Relaxed crystal structures

Tl2HfBr6 (R-3), relaxed in r2SCAN+rVV10:
{"group": "R-3", "cell": {"a": 7.437, "c": 17.742}, "sites": [["Tl", "6c", 0, 0, 0.2557], ["Hf", "3a", 0, 0, 0], ["Br", "18f", 0.113, 0.3266, 0.0839]]}

Ag2RuBr6 (R-3), relaxed in r2SCAN+rVV10:
{"group": "R-3", "cell": {"a": 6.835, "c": 17.336}, "sites": [["Ag", "6c", 0, 0, 0.322], ["Ru", "3a", 0, 0, 0], ["Br", "18f", 0.0174, 0.3055, 0.0832]]}

In2HfBr6 (R-3), relaxed in r2SCAN+rVV10:
{"group": "R-3", "cell": {"a": 7.45, "c": 17.711}, "sites": [["In", "6c", 0, 0, 0.2705], ["Hf", "3a", 0, 0, 0], ["Br", "18f", 0.1044, 0.3254, 0.0837]]}

Ag2OsBr6 (R-3), relaxed in r2SCAN+rVV10:
{"group": "R-3", "cell": {"a": 6.862, "c": 17.364}, "sites": [["Ag", "6c", 0, 0, 0.3075], ["Os", "3a", 0, 0, 0], ["Br", "18f", 0.0307, 0.3104, 0.0829]]}

Tl2ZrI6 (R-3), relaxed in r2SCAN+rVV10:
{"group": "R-3", "cell": {"a": 8.065, "c": 19.299}, "sites": [["Tl", "6c", 0, 0, 0.2886], ["Zr", "3a", 0, 0, 0], ["I", "18f", 0.0795, 0.3221, 0.0854]]}

Tl2ZrBr6 (R-3), relaxed in r2SCAN+rVV10:
{"group": "R-3", "cell": {"a": 7.468, "c": 17.738}, "sites": [["Tl", "6c", 0, 0, 0.2579], ["Zr", "3a", 0, 0, 0], ["Br", "18f", 0.1093, 0.3275, 0.0844]]}

In2HfI6 (R-3), relaxed in r2SCAN+rVV10:
{"group": "R-3", "cell": {"a": 8.019, "c": 19.288}, "sites": [["In", "6c", 0, 0, 0.2969], ["Hf", "3a", 0, 0, 0], ["I", "18f", 0.0751, 0.3202, 0.0847]]}
